ZrTiCl2F2 (P-6m2)

ZrTiCl2F2 was built from TiClF (P63/mmc; itself a randomly generated crystal) by making a 1 + 1 superlattice of Ti and Zr (0001) planes (on the ordered crystal's own axes).

How was it computed?
LDA: plane-wave DFT (GPAW), gave the structure
SevenNet-l3i5: machine-learned potential, relaxed for itself
SCAN: meta-GGA DFT (VASP), at the LDA geometry

Computing times, on virtual CPUs of a shared server
Method | k-points | One run
LDA (GPAW) | 10×10×5 | 3.6 min on 2 CPUs
SCAN (VASP) | 10×10×5 | not given
SevenNet-l3i5 | n/a | under 1 s on 1 CPU
One run is the wall time to compute the 6-atom cell from scratch, at fixed geometry with those k-points, plus any analysis of its bands, orbitals and charges, which differs between methods.

A machine-learned potential finds that this structure, once disturbed, distorts and gains at least 162 meV per atom. The density of states is a broadened average over interpolated bands, and can be 20% or more from the value at the Fermi level itself. LDA often misses the gap of magnetic compounds like this one. Bulk ZrTiCl2F2 (1 + 1 superlattice) was computed with parallel spins. At its relaxed geometry under LDA, one antiparallel start ends within 15 meV per magnetic atom, so the true order is left open. The k-mesh alone can make changes of about 3% in the density of states, so its trend here is hardly resolved.

Where are the atoms?
Hexagonal, P-6m2 (No. 187), with a = 4.149 Å, c = 8.021 Å
F 2g (0, 0, 0.246)
Cl 1e (2/3, 1/3, 0), 1d (1/3, 2/3, 1/2)
Zr 1b (0, 0, 1/2)
Ti 1a (0, 0, 0)

What does the calculation predict?
Method | Formation energy (eV/atom) | Spin moment per atom (μB) | Volume per atom (Å³) | Density of states within 0.4 eV of E_F (states/eV per atom)
LDA | −2.095 | 0.21 | 19.93 | 0.81
SevenNet-l3i5 | −1.923 | n/a | 22.22 | n/a
SCAN | n/a | 0.44 | n/a | 0.53

It has no band gap in LDA, and the states at the Fermi level are mainly Ti d and Zr d. With 13×13×6 k-points in place of 10×10×5, LDA gives a spin moment per atom of 0.24 μB.

What is known of its stability?
At 0 K, SevenNet-l3i5 finds almost no stiffness against one strain.